Relaxed structures: P42/mnm TiO2(100) on Fm-3m NaH(100)

5 cells of TiO2(100) on 6 of NaH(100), with [012] along [01-3]; the film is strained by +1.8% and −1.6% in the plane and +0.2% along its normal. The learned potential PET-MAD placed the film on the substrate, for up to three pairs of terminations. DFT then relaxed up to 6 Å on each side of the interface, with the rest of the substrate held and the rest of the film rigid, and the same atoms of each slab alone.

The interface (48 H, 48 Na, 80 O and 40 Ti atoms), relaxed in r2SCAN+rVV10:
216
Lattice="3.3651 6.7302 0 -6.7302 6.7302 0 0 0 50.4" pbc="T T F"
H -0.002 0.004 6.624
Na -1.68 1.683 6.645
H -3.367 3.369 6.624
H -0.002 3.369 6.624
Na -5.045 5.048 6.645
Na -1.68 5.048 6.645
Na 1.685 5.048 6.645
H -3.367 6.734 6.624
H -0.002 6.734 6.624
Na -5.045 8.413 6.645
Na -1.68 8.413 6.645
H -3.367 10.099 6.624
H -1.68 1.689 9.019
Na -3.355 3.372 9.013
Na 0.01 3.372 9.013
H -5.045 5.055 9.019
H -1.68 5.055 9.019
H 1.685 5.055 9.019
Na -6.72 6.737 9.013
Na -3.355 6.737 9.013
Na 0.01 6.737 9.013
H -5.045 8.42 9.019
H -1.68 8.42 9.019
Na -3.355 10.102 9.013
H 0 0 11.388
Na -1.683 1.683 11.388
H -3.365 3.365 11.388
H 0 3.365 11.388
Na -5.048 5.048 11.388
Na -1.683 5.048 11.388
Na 1.683 5.048 11.388
H -3.365 6.73 11.388
H 0 6.73 11.388
Na -5.048 8.413 11.388
Na -1.683 8.413 11.388
H -3.365 10.095 11.388
Na 0 0 13.767
H -1.683 1.683 13.767
Na -3.365 3.365 13.767
Na 0 3.365 13.767
H -5.048 5.048 13.767
H -1.683 5.048 13.767
H 1.683 5.048 13.767
Na -3.365 6.73 13.767
Na 0 6.73 13.767
H -5.048 8.413 13.767
H -1.683 8.413 13.767
Na -3.365 10.095 13.767
H 0 0 16.147
Na -1.683 1.683 16.147
H -3.365 3.365 16.147
H 0 3.365 16.147
Na -5.048 5.048 16.147
Na -1.683 5.048 16.147
Na 1.683 5.048 16.147
H -3.365 6.73 16.147
H 0 6.73 16.147
Na -5.048 8.413 16.147
Na -1.683 8.413 16.147
H -3.365 10.095 16.147
Na 0 0 18.526
H -1.683 1.683 18.526
Na -3.365 3.365 18.526
Na 0 3.365 18.526
H -5.048 5.048 18.526
H -1.683 5.048 18.526
H 1.683 5.048 18.526
Na -3.365 6.73 18.526
Na 0 6.73 18.526
H -5.048 8.413 18.526
H -1.683 8.413 18.526
Na -3.365 10.095 18.526
H -0.003 3.365 20.884
Na -1.691 5.039 20.883
H -3.359 6.741 20.878
H 0.018 6.735 20.941
H 3.34 6.744 20.929
Na -5.056 8.411 20.883
H -3.35 10.094 20.932
H -0.029 10.095 20.922
Na 1.698 5.056 20.96
Na -1.655 8.419 20.952
Na 1.663 8.426 20.964
Na -1.705 11.79 20.962
H -1.731 5.024 23.117
H -5.011 8.409 23.14
Na -3.33 6.75 23.216
Na -0.024 3.364 23.253
H -1.678 1.788 23.414
H 1.657 4.981 23.365
H -5.13 5.143 23.353
H -1.622 8.355 23.417
Na -3.397 10.044 23.394
Na 0.019 0.113 23.527
Na 0.054 6.676 23.453
Na -0.063 10.152 23.543
O 0.451 1.518 25.795
O -1.557 5.574 25.835
O 1.104 6.892 25.816
O -3.571 9.628 25.789
O -0.794 10.835 25.872
Ti -1.132 1.308 26.756
Ti -3.117 5.323 26.816
Ti -0.456 6.7 26.818
Ti -5.145 9.38 26.767
Ti -2.418 10.715 26.781
O -4.999 5.714 27.52
O -0.284 3.03 27.553
O -2.31 7.067 27.585
O 0.387 8.422 27.57
O -4.323 11.085 27.574
O 2.78 6.98 28.139
O -4.62 8.323 28.143
O -2.59 4.291 28.201
O 0.092 5.633 28.181
O -1.934 9.671 28.177
Ti -0.778 4.031 29.045
Ti 1.904 5.384 29.026
Ti -5.517 6.739 29.026
Ti -2.82 8.079 29.052
Ti -0.116 9.419 29.059
O -1.763 2.619 29.911
O 0.931 3.969 29.909
O -3.802 6.655 29.897
O -1.097 8.008 29.911
O -3.103 12.05 29.893
O 0.588 1.279 30.435
O 1.263 6.665 30.45
O -3.454 9.356 30.45
O -1.432 5.317 30.453
O -0.76 10.698 30.454
Ti -1.143 1.367 31.344
Ti -3.163 5.406 31.344
Ti -0.47 6.752 31.344
Ti -5.182 9.444 31.344
Ti -2.49 10.79 31.344
O -0.193 2.84 32.236
O -4.904 5.532 32.236
O -2.212 6.878 32.236
O 0.48 8.224 32.236
O -4.231 10.916 32.236
O -2.549 4.187 32.753
O 0.143 5.533 32.753
O 2.836 6.879 32.753
O -4.568 8.225 32.753
O -1.876 9.571 32.753
Ti -0.807 4.06 33.642
Ti 1.885 5.406 33.642
Ti -5.518 6.752 33.642
Ti -2.826 8.098 33.642
Ti -0.134 9.444 33.642
O -1.755 2.589 34.532
O 0.937 3.935 34.532
O -3.774 6.627 34.532
O -1.082 7.973 34.532
O -3.101 12.011 34.532
O 0.601 1.244 35.05
O -1.418 5.282 35.05
O 1.274 6.628 35.05
O -3.438 9.32 35.05
O -0.745 10.666 35.05
Ti -1.143 1.367 35.94
Ti -3.163 5.406 35.94
Ti -0.47 6.752 35.94
Ti -5.182 9.444 35.94
Ti -2.49 10.79 35.94
O -0.193 2.84 36.831
O -4.904 5.532 36.831
O -2.212 6.878 36.831
O 0.48 8.224 36.831
O -4.231 10.916 36.831
O -2.549 4.187 37.348
O 0.143 5.533 37.348
O 2.836 6.879 37.348
O -4.568 8.225 37.348
O -1.876 9.571 37.348
Ti -0.807 4.06 38.238
Ti 1.885 5.406 38.238
Ti -5.518 6.752 38.238
Ti -2.826 8.098 38.238
Ti -0.134 9.444 38.238
O -1.774 2.639 39.13
O 0.918 3.985 39.13
O -3.793 6.677 39.13
O -1.101 8.023 39.13
O -3.12 12.062 39.13
O 0.583 1.287 39.668
O -1.436 5.325 39.668
O 1.256 6.672 39.668
O -3.455 9.364 39.668
O -0.763 10.71 39.668
Ti -1.134 1.33 40.546
Ti -3.153 5.368 40.546
Ti -0.461 6.714 40.546
Ti -5.172 9.407 40.546
Ti -2.48 10.753 40.546
O -0.24 2.938 41.414
O -4.951 5.63 41.414
O -2.259 6.976 41.414
O 0.433 8.323 41.414
O -4.278 11.015 41.414
O -2.641 4.385 42.02
O 0.051 5.731 42.02
O 2.743 7.077 42.02
O -4.66 8.424 42.02
O -1.968 9.77 42.02
Ti -0.77 3.977 42.803
Ti 1.922 5.323 42.803
Ti -5.481 6.669 42.803
Ti -2.789 8.015 42.803
Ti -0.097 9.361 42.803
O -1.886 2.852 43.749
O 0.806 4.198 43.749
O -3.905 6.89 43.749
O -1.213 8.236 43.749
O -3.232 12.274 43.749

The strained slab of P42/mnm TiO2(100) alone (80 O and 40 Ti atoms), relaxed in r2SCAN+rVV10:
120
Lattice="3.3651 6.7302 0 -6.7302 6.7302 0 0 0 32" pbc="T T F"
O 0.485 1.487 7.045
O -1.534 5.525 7.045
O 1.158 6.871 7.045
O -3.553 9.563 7.045
O -0.861 10.909 7.045
Ti -1.091 1.271 7.987
Ti -3.11 5.309 7.987
Ti -0.418 6.655 7.987
Ti -5.129 9.347 7.987
Ti -2.437 10.694 7.987
O -0.274 3.008 8.781
O -4.985 5.7 8.781
O -2.293 7.046 8.781
O 0.399 8.392 8.781
O -4.312 11.084 8.781
O -2.588 4.268 9.385
O 0.104 5.614 9.385
O 2.797 6.96 9.385
O -4.607 8.306 9.385
O -1.915 9.652 9.385
Ti -0.782 4.015 10.242
Ti 1.911 5.361 10.242
Ti -5.493 6.707 10.242
Ti -2.801 8.053 10.242
Ti -0.108 9.399 10.242
O -1.759 2.61 11.123
O 0.933 3.956 11.123
O -3.778 6.648 11.123
O -1.086 7.994 11.123
O -3.105 12.032 11.123
O 0.595 1.267 11.665
O -1.424 5.306 11.665
O 1.268 6.652 11.665
O -3.443 9.344 11.665
O -0.751 10.69 11.665
Ti -1.134 1.352 12.553
Ti -3.153 5.39 12.553
Ti -0.461 6.736 12.553
Ti -5.172 9.428 12.553
Ti -2.48 10.774 12.553
O -0.183 2.824 13.444
O -4.895 5.516 13.444
O -2.202 6.863 13.444
O 0.49 8.209 13.444
O -4.222 10.901 13.444
O -2.539 4.171 13.961
O 0.153 5.517 13.961
O 2.845 6.863 13.961
O -4.558 8.21 13.961
O -1.866 9.556 13.961
Ti -0.797 4.045 14.851
Ti 1.895 5.391 14.851
Ti -5.508 6.737 14.851
Ti -2.816 8.083 14.851
Ti -0.124 9.429 14.851
O -1.745 2.574 15.741
O 0.947 3.919 15.741
O -3.764 6.612 15.741
O -1.072 7.958 15.741
O -3.091 11.996 15.741
O 0.61 1.228 16.258
O -1.409 5.266 16.258
O 1.283 6.612 16.258
O -3.428 9.305 16.258
O -0.736 10.651 16.258
Ti -1.134 1.352 17.148
Ti -3.153 5.39 17.148
Ti -0.461 6.736 17.148
Ti -5.172 9.428 17.148
Ti -2.48 10.774 17.148
O -0.183 2.824 18.039
O -4.895 5.516 18.039
O -2.202 6.863 18.039
O 0.49 8.209 18.039
O -4.222 10.901 18.039
O -2.539 4.171 18.557
O 0.153 5.517 18.557
O 2.845 6.863 18.557
O -4.558 8.21 18.557
O -1.866 9.556 18.557
Ti -0.797 4.045 19.446
Ti 1.895 5.391 19.446
Ti -5.508 6.737 19.446
Ti -2.816 8.083 19.446
Ti -0.124 9.429 19.446
O -1.764 2.624 20.338
O 0.928 3.97 20.338
O -3.783 6.662 20.338
O -1.091 8.008 20.338
O -3.11 12.046 20.338
O 0.593 1.272 20.876
O -1.427 5.31 20.876
O 1.266 6.656 20.876
O -3.446 9.348 20.876
O -0.754 10.694 20.876
Ti -1.124 1.315 21.755
Ti -3.143 5.353 21.755
Ti -0.451 6.699 21.755
Ti -5.162 9.391 21.755
Ti -2.47 10.737 21.755
O -0.23 2.923 22.622
O -4.941 5.615 22.622
O -2.249 6.961 22.622
O 0.443 8.307 22.622
O -4.269 10.999 22.622
O -2.632 4.37 23.228
O 0.061 5.716 23.228
O 2.753 7.062 23.228
O -4.651 8.408 23.228
O -1.959 9.754 23.228
Ti -0.76 3.962 24.011
Ti 1.932 5.308 24.011
Ti -5.471 6.654 24.011
Ti -2.779 8 24.011
Ti -0.087 9.346 24.011
O -1.876 2.837 24.957
O 0.816 4.183 24.957
O -3.895 6.875 24.957
O -1.203 8.221 24.957
O -3.222 12.259 24.957
